Relaxed point defects in SbKY2Te2 (P-3m1)

Each is one defect in a periodic cell, named by the atoms that it adds and removes. Nearby atoms may have rearranged, and its site needn't be the most stable one. Unless it was free, the lattice is the bulk crystal's, which may come from another functional.

One Te vacancy (K9Sb9Te17Y18, charge +2), relaxed in r2SCAN+rVV10:
53
Lattice="-13.276 0 0 -6.638 -11.4973 0 -6.638 3.8324 11.7061" pbc="T T T"
Sb -11.064 -11.484 0.012
Sb -15.478 -3.837 0.013
Sb -6.643 -3.833 0.011
Sb -13.248 0.015 0.05
Sb -15.519 -11.473 0.056
Sb -17.697 -7.702 0.061
Y -15.297 -8.829 1.629
Y -6.816 -8.837 1.633
Y -11.061 -1.489 1.626
Y -11.064 -8.948 1.812
Y -13.284 -5.102 1.818
Y -8.841 -5.098 1.819
Y -4.427 -5.102 1.793
Y -6.635 -1.277 1.794
Y -2.22 -1.277 1.793
Te -13.338 -10.203 3.509
Te -8.783 -10.203 3.507
Te -6.624 -6.451 3.502
Te -15.511 -6.448 3.511
Te -11.061 -6.383 3.499
Te -4.429 -2.551 3.513
Te -13.23 -2.493 3.506
Te -8.9 -2.503 3.504
K -15.472 -3.835 5.837
K -6.655 -3.841 5.837
K -4.422 0.019 5.838
K -13.253 -7.651 5.87
K -8.871 -7.653 5.872
K -17.7 -7.621 5.902
K -11.063 -3.856 5.872
K -13.307 -0.017 5.904
K -8.814 -0.019 5.9
Te -22.117 -5.107 8.219
Te -17.701 -5.126 8.188
Te -13.281 -5.102 8.217
Te -19.926 -1.272 8.19
Te -15.468 -1.268 8.196
Te -11.057 -1.267 8.205
Te -17.697 2.545 8.219
Te -8.855 2.547 8.199
Te -13.265 2.551 8.207
Y -17.696 -2.55 9.813
Y -24.338 -6.385 9.915
Y -19.901 -6.396 9.9
Y -15.492 -6.404 9.897
Y -22.131 -2.539 9.899
Y -13.256 -2.537 9.899
Y -19.927 1.282 9.9
Y -15.469 1.284 9.902
Y -11.058 1.281 9.946
Sb -19.848 -3.794 11.667
Sb -15.547 -3.796 11.663
Sb -17.701 -0.073 11.664

One Sb vacancy (K9Sb8Te18Y18, charge +3), relaxed in r2SCAN+rVV10:
53
Lattice="-13.276 0 0 -6.638 -11.4973 0 -6.638 3.8324 11.7061" pbc="T T T"
Sb -6.64 -3.835 0.006
Y -15.467 -8.929 1.798
Y -11.086 -8.932 1.792
Y -13.279 -5.131 1.791
Y -8.866 -5.118 1.769
Y -4.419 -5.116 1.773
Y -6.641 -1.271 1.776
Y -6.637 -8.705 1.923
Y -10.858 -1.39 1.915
Y -2.421 -1.395 1.914
Te -17.762 -10.25 3.391
Te -8.785 -10.256 3.385
Te -13.276 -2.472 3.373
Te -13.276 -10.231 3.504
Te -15.498 -6.377 3.503
Te -11.061 -6.383 3.501
Te -6.644 -6.304 3.567
Te -8.787 -2.598 3.567
Te -4.49 -2.592 3.57
K -17.669 -7.719 5.847
K -13.278 -7.669 5.844
K -8.886 -7.723 5.846
K -15.411 -3.831 5.849
K -11.14 -3.835 5.846
K -6.638 -3.834 5.847
K -13.273 0.001 5.849
K -8.884 0.052 5.846
K -4.39 0.057 5.849
Te -22.061 -5.074 8.124
Te -17.765 -5.07 8.125
Te -19.908 -1.363 8.128
Te -15.489 -1.283 8.193
Te -11.055 -1.289 8.191
Te -13.275 2.564 8.188
Te -13.276 -5.195 8.321
Te -17.769 2.591 8.311
Te -8.792 2.585 8.3
Y -24.129 -6.271 9.778
Y -15.697 -6.276 9.776
Y -19.917 1.039 9.771
Y -19.91 -6.395 9.915
Y -22.134 -2.551 9.919
Y -17.684 -2.552 9.923
Y -13.274 -2.536 9.903
Y -15.467 1.267 9.9
Y -11.085 1.263 9.896
Sb -22.164 -7.661 11.7
Sb -15.464 -3.874 11.702
Sb -11.084 -3.874 11.702
Sb -19.914 -3.83 11.685
Sb -17.725 0.039 11.697
Sb -8.831 0.038 11.697
Sb -11.027 3.829 11.7

One Sb vacancy (K9Sb8Te18Y18, charge +1), relaxed in r2SCAN+rVV10:
53
Lattice="-13.276 0 0 -6.638 -11.4973 0 -6.638 3.8324 11.7061" pbc="T T T"
Y -15.487 -8.942 1.791
Y -11.068 -8.942 1.789
Y -6.638 -8.892 1.801
Y -13.276 -5.116 1.787
Y -8.857 -5.11 1.768
Y -4.425 -5.113 1.768
Y -11.022 -1.303 1.795
Y -6.643 -1.273 1.768
Y -2.263 -1.306 1.798
Te -13.277 -2.513 3.444
Te -17.733 -10.237 3.456
Te -13.277 -10.224 3.498
Te -8.816 -10.238 3.451
Te -15.495 -6.381 3.498
Te -11.059 -6.384 3.5
Te -6.637 -6.391 3.494
Te -8.856 -2.543 3.49
Te -4.424 -2.548 3.487
K -17.687 -7.693 5.848
K -13.277 -7.668 5.841
K -8.862 -7.688 5.849
K -15.46 -3.834 5.846
K -11.093 -3.832 5.846
K -6.639 -3.832 5.845
K -8.866 0.026 5.845
K -4.413 0.021 5.846
K -13.275 0.002 5.852
Te -13.276 -5.152 8.247
Te -22.127 -5.118 8.205
Te -17.699 -5.123 8.201
Te -19.918 -1.275 8.196
Te -15.49 -1.283 8.194
Te -11.057 -1.284 8.193
Te -17.736 2.571 8.244
Te -13.275 2.556 8.196
Te -8.82 2.568 8.238
Y -24.289 -6.359 9.894
Y -19.911 -6.394 9.925
Y -15.532 -6.363 9.896
Y -22.127 -2.554 9.924
Y -17.696 -2.555 9.923
Y -13.274 -2.551 9.908
Y -19.913 1.224 9.892
Y -15.483 1.275 9.907
Y -11.066 1.274 9.904
Sb -22.148 -7.663 11.699
Sb -11.072 -3.851 11.7
Sb -19.912 -3.833 11.701
Sb -15.479 -3.848 11.702
Sb -17.712 0.014 11.698
Sb -13.278 -0.002 11.7
Sb -8.839 0.015 11.7
Sb -11.043 3.831 11.702

One Sb vacancy (K9Sb8Te18Y18, charge +2, atomic moments summing to 0.3 μB), relaxed in r2SCAN+rVV10:
53
Lattice="-13.276 0 0 -6.638 -11.4973 0 -6.638 3.8324 11.7061" pbc="T T T"
Sb -6.64 -3.835 0
Y -15.478 -8.935 1.796
Y -11.076 -8.937 1.791
Y -13.278 -5.122 1.789
Y -8.863 -5.115 1.769
Y -4.421 -5.115 1.771
Y -10.95 -1.341 1.849
Y -6.642 -1.272 1.773
Y -2.332 -1.346 1.85
Y -6.637 -8.809 1.853
Te -17.746 -10.241 3.429
Te -8.803 -10.244 3.422
Te -13.277 -2.499 3.416
Te -13.277 -10.227 3.501
Te -15.495 -6.379 3.5
Te -11.062 -6.383 3.501
Te -6.64 -6.357 3.526
Te -8.828 -2.567 3.524
Te -4.451 -2.568 3.524
K -17.678 -7.705 5.848
K -13.278 -7.668 5.842
K -8.874 -7.704 5.847
K -15.436 -3.833 5.848
K -11.116 -3.833 5.845
K -6.639 -3.833 5.845
K -8.875 0.039 5.846
K -4.402 0.038 5.847
K -13.274 0.002 5.85
Te -22.102 -5.098 8.168
Te -17.726 -5.098 8.167
Te -19.913 -1.312 8.166
Te -15.489 -1.283 8.193
Te -11.057 -1.287 8.192
Te -13.276 2.559 8.193
Te -13.274 -5.169 8.277
Te -17.749 2.579 8.269
Te -8.807 2.574 8.265
Y -24.218 -6.321 9.843
Y -15.604 -6.324 9.843
Y -19.914 1.142 9.838
Y -19.911 -6.394 9.919
Y -22.131 -2.551 9.921
Y -17.689 -2.552 9.924
Y -13.274 -2.544 9.905
Y -15.477 1.27 9.903
Y -11.074 1.268 9.899
Sb -22.153 -7.663 11.7
Sb -15.473 -3.86 11.702
Sb -11.076 -3.86 11.701
Sb -19.913 -3.831 11.694
Sb -17.719 0.025 11.699
Sb -8.836 0.025 11.698
Sb -11.036 3.83 11.7

One interstitial Te atom (K9Sb9Te19Y18, charge -2), loosely relaxed in r2SCAN+rVV10:
55
Lattice="-13.276 0 0 -6.638 -11.4973 0 -6.638 3.8324 11.7061" pbc="T T T"
Y -15.392 -8.916 1.6
Y -11.165 -8.909 1.616
Y -13.283 -5.221 1.66
Y -6.629 -8.938 1.823
Y -8.882 -5.11 1.769
Y -4.4 -5.114 1.765
Y -6.639 -1.267 1.758
Y -15.424 -1.217 1.923
Y -11.114 -1.214 1.894
Te -13.283 -10.245 3.414
Te -15.495 -6.39 3.43
Te -11.064 -6.393 3.43
Te -9.386 -9.976 3.54
Te -17.173 -9.95 3.533
Te -6.641 -6.366 3.491
Te -13.269 -3.016 3.494
Te -8.842 -2.554 3.499
Te -4.442 -2.563 3.495
Te -13.275 0.167 3.475
K -13.28 -7.687 5.755
K -8.841 -7.63 5.849
K -15.52 -3.874 5.827
K -11.026 -3.875 5.832
K -6.636 -3.829 5.838
K -17.708 -7.617 5.856
K -8.778 -0.037 5.867
K -4.51 -0.046 5.866
K -13.269 -0.078 6.449
Te -13.273 -5.105 8.145
Te -17.696 2.543 8.146
Te -22.11 -5.107 8.172
Te -17.703 -5.097 8.176
Te -19.908 -1.294 8.197
Te -15.558 -1.322 8.219
Te -10.989 -1.32 8.227
Te -8.854 2.545 8.154
Te -13.267 2.584 8.214
Y -24.342 -6.396 9.885
Y -19.91 -6.414 9.904
Y -15.488 -6.396 9.891
Y -13.279 -2.586 9.926
Y -22.13 -2.547 9.925
Y -17.69 -2.543 9.938
Y -19.914 1.288 9.905
Y -15.523 1.28 9.933
Y -11.032 1.284 9.941
Sb -13.272 -7.658 11.577
Sb -19.907 -3.827 11.565
Sb -15.474 -3.832 11.674
Sb -11.075 -3.833 11.66
Sb -17.702 0.029 11.689
Sb -13.277 -0.007 11.682
Sb -8.846 0.024 11.685
Sb -15.5 3.81 11.653
Sb -11.044 3.812 11.663

One interstitial Sb atom (K9Sb10Te18Y18, charge +1), loosely relaxed in r2SCAN+rVV10:
55
Lattice="-13.276 0 0 -6.638 -11.4973 0 -6.638 3.8324 11.7061" pbc="T T T"
Sb -19.91 -11.491 0.007
Sb -11.071 -11.483 0.011
Sb -15.484 -3.858 0.015
Sb -6.648 -3.83 0.002
Y -15.483 -8.899 1.418
Y -11.002 -8.896 1.741
Y -13.213 -5.086 1.744
Y -6.693 -8.914 1.754
Y -8.848 -5.097 1.816
Y -4.476 -5.093 1.756
Y -11.076 -1.32 1.763
Y -6.637 -1.319 1.76
Y -2.218 -1.283 1.793
Te -13.017 -10.309 3.546
Te -8.861 -10.23 3.492
Te -11.061 -6.382 3.509
Te -6.635 -6.39 3.509
Te -15.465 -6.196 3.519
Te -13.289 -2.567 3.5
Te -4.434 -2.569 3.504
Te -8.853 -2.528 3.507
Te -11.327 1.158 3.549
Sb -15.478 -9.009 4.275
K -22.123 -7.689 5.851
K -19.908 -3.826 5.856
K -15.493 -3.776 5.906
K -11.078 -3.817 5.852
K -17.622 -0.045 5.914
K -13.359 -0.044 5.912
K -17.864 -7.569 6.014
K -13.096 -7.559 6.021
K -8.854 -0.227 6.038
Te -22.128 -5.115 8.187
Te -17.687 -5.083 8.226
Te -13.288 -5.076 8.226
Te -19.88 -1.272 8.226
Te -15.484 -1.273 8.211
Te -11.094 -1.269 8.226
Te -17.683 2.526 8.229
Te -13.283 2.527 8.228
Te -8.85 2.569 8.273
Y -24.347 -6.39 9.9
Y -19.905 -6.391 9.898
Y -15.487 -6.388 9.937
Y -22.126 -2.547 9.892
Y -17.672 -2.534 9.907
Y -13.294 -2.533 9.91
Y -19.924 1.288 9.938
Y -15.482 1.263 9.915
Y -11.046 1.289 9.94
Sb -19.854 -3.799 11.648
Sb -15.481 -3.791 11.698
Sb -11.122 -3.804 11.656
Sb -17.676 -0.002 11.704
Sb -15.493 3.79 11.68

One interstitial Sb atom (K9Sb10Te18Y18, charge +3), relaxed in r2SCAN+rVV10:
55
Lattice="-13.276 0 0 -6.638 -11.4973 0 -6.638 3.8324 11.7061" pbc="T T T"
Sb -15.489 -3.858 0.064
Sb -13.26 0.015 0.063
Sb -4.437 0.014 0.067
Y -15.48 -8.941 1.402
Y -10.966 -8.878 1.745
Y -6.719 -8.875 1.744
Y -6.652 -1.393 1.747
Y -13.187 -5.07 1.754
Y -8.859 -5.096 1.82
Y -4.523 -5.08 1.751
Y -11.053 -1.377 1.752
Y -2.208 -1.278 1.829
Te -13.226 -10.265 3.429
Te -17.725 -10.229 3.49
Te -8.836 -10.207 3.524
Te -15.507 -6.365 3.51
Te -11.058 -6.381 3.51
Te -6.654 -6.381 3.504
Te -13.263 -2.563 3.536
Te -8.855 -2.552 3.514
Te -4.438 -2.578 3.53
Sb -15.46 -8.978 4.612
K -22.13 -7.672 5.883
K -19.915 -3.827 5.888
K -15.484 -3.804 5.913
K -11.064 -3.826 5.888
K -17.681 -0.006 5.894
K -13.289 -0.008 5.906
K -18.001 -7.481 6.048
K -12.972 -7.473 6.059
K -8.851 -0.362 6.072
Te -22.123 -5.113 8.226
Te -15.488 -1.276 8.189
Te -17.687 -5.074 8.266
Te -13.287 -5.075 8.267
Te -19.875 -1.273 8.265
Te -11.092 -1.273 8.268
Te -17.686 2.518 8.26
Te -13.289 2.523 8.261
Te -8.868 2.592 8.251
Y -24.353 -6.4 9.908
Y -19.891 -6.398 9.909
Y -22.119 -2.533 9.907
Y -17.66 -2.524 9.903
Y -13.308 -2.528 9.9
Y -15.487 1.241 9.904
Y -15.488 -6.382 9.964
Y -19.931 1.291 9.953
Y -11.052 1.287 9.961
Sb -19.866 -3.81 11.7
Sb -15.485 -3.783 11.702
Sb -11.101 -3.813 11.692
Sb -17.688 -0.008 11.703
Sb -13.3 -0.018 11.698
Sb -15.491 3.775 11.691

One interstitial Sb atom (K9Sb10Te18Y18, charge -1), loosely relaxed in r2SCAN+rVV10:
55
Lattice="-13.276 0 0 -6.638 -11.4973 0 -6.638 3.8324 11.7061" pbc="T T T"
Sb -15.457 -3.78 0.005
Y -6.59 -8.76 1.516
Y -15.398 -8.888 1.637
Y -11.177 -8.89 1.647
Y -13.269 -5.122 1.743
Y -8.862 -5.086 1.753
Y -4.39 -5.086 1.753
Y -6.639 -1.273 1.763
Y -11.168 -1.19 1.863
Y -15.363 -1.144 1.903
Te -11.048 -6.388 3.447
Te -6.626 -6.344 3.42
Te -17.136 -10.239 3.519
Te -13.308 -10.226 3.456
Te -15.486 -6.394 3.457
Te -8.863 -2.553 3.468
Te -4.425 -2.561 3.464
Te -9.571 -10.273 3.601
Te -13.277 -2.753 3.555
Sb -13.376 1.048 3.797
K -22.033 -7.783 5.752
K -17.774 -7.767 5.767
K -13.261 -7.674 5.792
K -15.554 -3.897 5.828
K -10.994 -3.897 5.834
K -6.638 -3.857 5.799
K -8.733 -0.09 5.928
K -17.863 -0.14 5.98
K -13.261 -0.536 6.359
Te -17.682 2.543 8.14
Te -8.85 2.548 8.146
Te -22.088 -5.142 8.151
Te -17.724 -5.136 8.16
Te -13.267 -5.078 8.152
Te -19.916 -1.306 8.228
Te -13.267 2.464 8.167
Te -15.596 -1.339 8.28
Te -10.931 -1.331 8.273
Y -19.909 -6.471 9.864
Y -24.318 -6.399 9.86
Y -15.495 -6.394 9.865
Y -22.073 -2.558 9.924
Y -17.739 -2.564 9.93
Y -13.271 -2.564 9.927
Y -19.908 1.31 9.906
Y -15.506 1.286 9.918
Y -11.028 1.283 9.923
Sb -13.263 -7.624 11.595
Sb -19.912 -3.837 11.608
Sb -15.539 -3.809 11.643
Sb -10.977 -3.794 11.615
Sb -17.714 0.039 11.7
Sb -13.266 0.003 11.669
Sb -15.506 3.812 11.664
Sb -11.032 3.818 11.671

One interstitial Sb atom (K9Sb10Te18Y18, charge +2, atomic moments summing to 0.6 μB), loosely relaxed in r2SCAN+rVV10:
55
Lattice="-13.276 0 0 -6.638 -11.4973 0 -6.638 3.8324 11.7061" pbc="T T T"
Sb -8.844 -7.62 -0.001
Sb -15.486 -3.855 0.047
Sb -11.04 -3.841 0.002
Sb -6.657 -3.842 0.001
Sb -13.267 0.008 0.044
Sb -4.436 0.013 0.046
Y -15.478 -8.925 1.437
Y -10.982 -8.886 1.745
Y -6.709 -8.896 1.755
Y -13.196 -5.073 1.754
Y -8.852 -5.099 1.829
Y -4.504 -5.08 1.758
Y -11.064 -1.354 1.761
Y -6.643 -1.363 1.758
Y -2.216 -1.28 1.816
Te -17.857 -10.297 3.531
Te -13.116 -10.295 3.5
Te -8.854 -10.219 3.517
Te -11.062 -6.384 3.518
Te -6.64 -6.388 3.516
Te -15.486 -6.254 3.518
Te -13.279 -2.563 3.526
Te -4.436 -2.57 3.529
Te -8.853 -2.538 3.52
Sb -15.475 -8.98 4.434
K -22.126 -7.677 5.875
K -19.912 -3.828 5.881
K -15.488 -3.786 5.923
K -11.07 -3.823 5.878
K -17.652 -0.025 5.917
K -13.328 -0.027 5.92
K -17.929 -7.525 6.048
K -13.038 -7.519 6.053
K -8.851 -0.283 6.066
Te -22.126 -5.113 8.217
Te -15.486 -1.275 8.214
Te -17.688 -5.077 8.255
Te -13.285 -5.075 8.257
Te -19.877 -1.275 8.254
Te -11.093 -1.273 8.256
Te -17.683 2.522 8.253
Te -13.288 2.526 8.252
Te -8.853 2.575 8.268
Y -24.35 -6.396 9.915
Y -19.898 -6.394 9.913
Y -22.123 -2.539 9.91
Y -17.667 -2.531 9.913
Y -13.297 -2.533 9.914
Y -15.484 1.254 9.917
Y -15.487 -6.389 9.957
Y -19.926 1.288 9.955
Y -11.047 1.289 9.958
Sb -19.863 -3.805 11.686
Sb -11.109 -3.811 11.69
Sb -15.491 3.784 11.698

One interstitial K atom (K10Sb9Te18Y18, charge +1), relaxed in r2SCAN+rVV10:
55
Lattice="-13.276 0 0 -6.638 -11.4973 0 -6.638 3.8324 11.7061" pbc="T T T"
Sb -8.85 -7.658 0
Sb -15.487 -3.836 0.013
Sb -11.054 -3.836 0
Sb -6.643 -3.833 0
Sb -13.269 0.003 0.012
Sb -4.43 0.005 0.013
Y -15.488 -8.942 1.671
Y -11.042 -8.938 1.775
Y -6.662 -8.94 1.774
Y -13.263 -5.092 1.774
Y -8.85 -5.11 1.75
Y -4.44 -5.09 1.775
Y -11.074 -1.298 1.774
Y -6.63 -1.298 1.776
Y -2.214 -1.277 1.799
Te -17.746 -10.243 3.473
Te -13.236 -10.244 3.478
Te -8.854 -10.217 3.508
Te -11.031 -6.365 3.46
Te -6.672 -6.367 3.46
Te -15.493 -6.337 3.474
Te -13.277 -2.554 3.509
Te -8.854 -2.592 3.46
Te -4.43 -2.553 3.51
K -15.496 -8.945 5.286
K -22.126 -7.678 5.848
K -11.073 -3.825 5.849
K -18.074 -7.437 5.933
K -12.905 -7.44 5.935
K -19.901 -3.825 5.851
K -15.486 -3.814 5.864
K -8.844 -0.442 5.934
K -17.688 -0.004 5.864
K -13.287 -0.006 5.861
Te -22.122 -5.11 8.19
Te -17.683 -5.082 8.235
Te -13.28 -5.082 8.235
Te -19.882 -1.282 8.235
Te -15.485 -1.276 8.207
Te -11.083 -1.281 8.232
Te -17.679 2.536 8.232
Te -13.287 2.533 8.231
Te -8.844 2.552 8.382
Y -24.334 -6.384 9.926
Y -19.91 -6.385 9.923
Y -22.122 -2.555 9.926
Y -17.682 -2.544 9.928
Y -13.287 -2.542 9.928
Y -15.484 1.264 9.927
Y -15.483 -6.36 9.965
Y -19.886 1.265 9.966
Y -11.083 1.266 9.965
Sb -19.9 -3.826 11.704
Sb -11.074 -3.823 11.703
Sb -15.486 3.821 11.702

One interstitial Y atom (K9Sb9Te18Y19, charge +3), loosely relaxed in r2SCAN+rVV10:
55
Lattice="-13.276 0 0 -6.638 -11.4973 0 -6.638 3.8324 11.7061" pbc="T T T"
Sb -13.243 -7.644 0.021
Sb -4.455 -7.646 0.021
Sb -2.211 -3.827 -0.001
Sb -8.851 -0.031 0.023
Y -15.482 -8.935 1.518
Y -8.852 -5.11 1.73
Y -10.998 -8.924 1.758
Y -6.701 -8.926 1.762
Y -13.232 -5.062 1.765
Y -4.467 -5.065 1.772
Y -11.083 -1.337 1.765
Y -6.621 -1.336 1.769
Y -2.214 -1.277 1.793
Te -11.022 -6.363 3.43
Te -6.68 -6.364 3.431
Te -8.853 -2.602 3.429
Te -8.851 -10.224 3.52
Te -4.424 -2.552 3.525
Te -13.283 -2.549 3.524
Te -17.676 -10.198 3.587
Te -13.3 -10.202 3.577
Te -15.49 -6.427 3.59
Y -15.482 -8.954 5.036
K -22.126 -7.677 5.847
K -19.904 -3.83 5.847
K -11.074 -3.829 5.846
K -15.486 -3.793 5.906
K -17.674 -0.012 5.906
K -13.303 -0.013 5.904
K -18.214 -7.357 6.005
K -12.753 -7.35 6.006
K -8.852 -0.619 6.005
Te -8.846 2.553 8.034
Te -22.124 -5.11 8.196
Te -15.483 -1.274 8.227
Te -17.692 -5.062 8.264
Te -13.28 -5.061 8.266
Te -19.871 -1.298 8.261
Te -11.102 -1.296 8.264
Te -17.663 2.53 8.262
Te -13.307 2.528 8.262
Y -24.335 -6.383 9.929
Y -19.913 -6.383 9.924
Y -15.485 -6.348 9.933
Y -22.124 -2.557 9.927
Y -17.664 -2.531 9.932
Y -13.303 -2.531 9.937
Y -15.484 1.25 9.937
Y -19.881 1.259 9.931
Y -11.092 1.258 9.938
Sb -15.487 -3.843 11.702
Sb -17.711 0.007 11.703
Sb -13.266 0.006 11.704
Sb -11.058 3.829 11.703
Sb -6.642 3.829 11.703

Te in place of one K atom (K8Sb9Te19Y18, charge +1), relaxed in r2SCAN+rVV10:
54
Lattice="-13.276 0 0 -6.638 -11.4973 0 -6.638 3.8324 11.7061" pbc="T T T"
Sb -17.647 -7.702 0.008
Sb -13.299 -7.65 0.032
Sb -15.411 -3.896 0.015
Y -2.178 -1.335 1.743
Y -15.504 -8.997 1.837
Y -6.595 -8.969 1.76
Y -11.052 -8.938 1.761
Y -13.238 -5.082 1.842
Y -8.813 -5.118 1.762
Y -4.405 -5.133 1.8
Y -11.057 -1.285 1.781
Y -6.612 -1.302 1.76
Te -8.853 -10.281 3.415
Te -17.743 -10.258 3.495
Te -13.249 -10.237 3.479
Te -15.459 -6.411 3.488
Te -11.022 -6.397 3.489
Te -6.62 -6.419 3.488
Te -8.826 -2.565 3.467
Te -4.406 -2.567 3.479
Te -13.259 -2.51 3.497
K -17.65 -7.703 5.797
K -13.244 -7.682 5.832
K -8.867 -7.629 5.825
K -15.435 -3.859 5.779
K -11.076 -3.756 5.824
K -6.626 -3.839 5.817
K -8.91 -0.013 5.823
K -4.467 -0.006 5.826
Te -14.3 0.663 6.446
Te -22.105 -5.122 8.173
Te -17.69 -5.098 8.178
Te -13.238 -5.123 8.172
Te -15.378 -1.367 8.17
Te -19.893 -1.293 8.177
Te -11.04 -1.276 8.206
Te -17.677 2.543 8.2
Te -8.808 2.539 8.181
Te -13.081 2.527 8.257
Y -24.327 -6.402 9.897
Y -15.459 -6.395 9.877
Y -22.109 -2.57 9.88
Y -13.119 -2.615 9.944
Y -19.889 1.265 9.899
Y -15.508 1.292 9.931
Y -19.927 -6.284 9.96
Y -17.785 -2.596 9.976
Y -10.907 1.179 9.978
Sb -15.481 -3.816 11.641
Sb -17.691 -7.677 11.65
Sb -17.669 -0.021 11.681
Sb -13.237 -0.019 11.666
Sb -15.458 3.824 11.677
Sb -6.624 3.818 11.673

Te in place of one K atom (K8Sb9Te19Y18, charge -1), loosely relaxed in r2SCAN+rVV10:
54
Lattice="-13.276 0 0 -6.638 -11.4973 0 -6.638 3.8324 11.7061" pbc="T T T"
Sb -15.458 -3.806 0.016
Sb -6.611 -3.808 0.019
Y -13.269 -5.173 1.747
Y -10.982 -1.204 1.717
Y -15.489 -8.957 1.811
Y -11.049 -8.9 1.781
Y -6.622 -8.923 1.768
Y -8.837 -5.091 1.78
Y -4.406 -5.1 1.771
Y -6.609 -1.268 1.8
Y -2.217 -1.218 1.797
Te -13.171 -2.548 3.267
Te -8.847 -10.123 3.405
Te -17.726 -10.228 3.476
Te -13.238 -10.219 3.524
Te -15.477 -6.422 3.491
Te -6.618 -6.361 3.497
Te -11.045 -6.345 3.523
Te -4.412 -2.561 3.492
Te -8.843 -2.532 3.492
K -17.756 -7.767 5.848
K -6.656 -3.801 5.844
Te -14.01 -1.334 5.805
K -17.462 -0.034 5.823
K -8.915 0.021 5.845
K -22.069 -7.715 5.851
K -13.231 -7.677 5.856
K -15.616 -4.087 5.857
K -11.205 -3.649 5.866
Te -22.14 -5.079 8.166
Te -17.723 -5.114 8.211
Te -13.272 -5.105 8.21
Te -19.879 -1.236 8.17
Te -13.261 2.524 8.211
Te -17.674 2.566 8.205
Te -8.828 2.584 8.2
Te -11.001 -1.224 8.274
Te -15.512 -1.194 8.403
Y -24.331 -6.363 9.895
Y -19.914 -6.4 9.88
Y -15.477 -6.365 9.929
Y -17.737 -2.566 9.943
Y -22.1 -2.518 9.905
Y -13.219 -2.527 9.91
Y -19.896 1.299 9.917
Y -11.043 1.302 9.929
Y -15.451 1.364 9.964
Sb -22.084 -7.611 11.697
Sb -17.701 -7.633 11.703
Sb -13.258 -7.634 11.678
Sb -19.925 -3.854 11.688
Sb -24.304 -3.818 11.696
Sb -15.475 -3.793 11.682
Sb -17.692 0.014 11.704

Te in place of one Y atom (K9Sb9Te19Y17, charge +1), relaxed in r2SCAN+rVV10:
54
Lattice="-13.276 0 0 -6.638 -11.4973 0 -6.638 3.8324 11.7061" pbc="T T T"
Sb -15.482 -11.495 0
Sb -6.654 -11.436 0.042
Sb -6.635 -3.84 0.008
Sb -17.735 -7.7 0.07
Sb -8.824 -7.713 0.06
Te -6.642 -8.941 1.665
Y -11.123 -8.953 1.796
Y -15.437 -8.943 1.802
Y -13.273 -5.101 1.803
Y -8.858 -5.088 1.811
Y -4.405 -5.076 1.81
Y -11.045 -1.284 1.802
Y -6.644 -1.283 1.789
Y -2.25 -1.3 1.795
Te -17.717 -10.181 3.445
Te -8.837 -10.193 3.436
Te -13.279 -10.25 3.55
Te -15.473 -6.378 3.509
Te -11.07 -6.39 3.5
Te -6.628 -6.415 3.466
Te -8.861 -2.553 3.523
Te -13.283 -2.537 3.494
Te -4.441 -2.543 3.542
K -8.855 -7.664 5.845
K -13.276 0.014 5.832
K -17.687 -7.657 5.853
K -13.271 -7.655 5.859
K -15.47 -3.833 5.856
K -11.092 -3.843 5.85
K -6.646 -3.836 5.856
K -17.671 0.009 5.865
K -8.88 0.001 5.861
Te -22.132 -5.095 8.199
Te -17.705 -5.086 8.199
Te -13.277 -5.114 8.226
Te -19.91 -1.28 8.208
Te -15.476 -1.28 8.213
Te -11.07 -1.289 8.208
Te -17.7 2.545 8.212
Te -8.839 2.538 8.209
Te -13.272 2.556 8.186
Y -24.315 -6.399 9.892
Y -19.916 -6.396 9.908
Y -15.521 -6.403 9.885
Y -22.115 -2.539 9.89
Y -17.699 -2.534 9.902
Y -13.273 -2.542 9.91
Y -19.903 1.262 9.907
Y -15.468 1.285 9.925
Y -11.078 1.282 9.917
Sb -19.916 -3.817 11.689
Sb -17.698 0.005 11.7
Sb -8.845 0 11.694
Sb -11.084 3.826 11.699

Sb in place of one K atom (K8Sb10Te18Y18, charge +2), relaxed in r2SCAN+rVV10:
54
Lattice="-13.276 0 0 -6.638 -11.4973 0 -6.638 3.8324 11.7061" pbc="T T T"
Sb -15.481 -11.486 0.013
Sb -11.073 -11.495 0.004
Sb -17.7 -7.682 0.023
Sb -8.85 -7.684 0.016
Sb -15.487 -3.859 0.016
Sb -11.066 -3.866 0.014
Sb -6.636 -3.841 0
Sb -13.277 -0.015 0.062
Y -15.407 -8.889 1.705
Y -11.136 -8.899 1.714
Y -13.278 -5.205 1.722
Y -11.013 -1.328 1.739
Y -2.263 -1.323 1.742
Y -6.636 -8.909 1.754
Y -8.834 -5.119 1.806
Y -4.443 -5.115 1.809
Y -6.639 -1.295 1.802
Te -13.282 -10.205 3.485
Te -15.473 -6.399 3.493
Te -11.085 -6.399 3.491
Te -6.64 -6.43 3.531
Te -8.858 -2.564 3.517
Te -4.417 -2.556 3.522
Te -13.273 -2.431 3.646
Te -8.792 -10.295 3.658
Te -11.155 1.172 3.665
Sb -13.306 0.041 5.248
K -13.276 -7.674 5.871
K -17.67 -7.642 5.89
K -8.882 -7.63 5.896
K -15.506 -3.864 5.89
K -11.041 -3.862 5.893
K -19.913 -3.849 5.861
K -8.791 -0.026 5.898
K -4.495 -0.019 5.901
Te -11.103 -1.255 8.143
Te -15.44 -1.241 8.135
Te -13.281 2.464 8.106
Te -22.126 -5.124 8.223
Te -17.694 -5.126 8.219
Te -13.273 -5.121 8.218
Te -19.911 -1.305 8.235
Te -17.707 2.541 8.225
Te -8.84 2.537 8.222
Y -24.348 -6.403 9.922
Y -19.909 -6.443 9.857
Y -15.474 -6.407 9.92
Y -22.171 -2.544 9.86
Y -17.644 -2.547 9.854
Y -13.271 -2.546 9.891
Y -19.911 1.272 9.927
Y -15.48 1.265 9.907
Y -11.07 1.258 9.898
Sb -19.909 -3.843 11.642
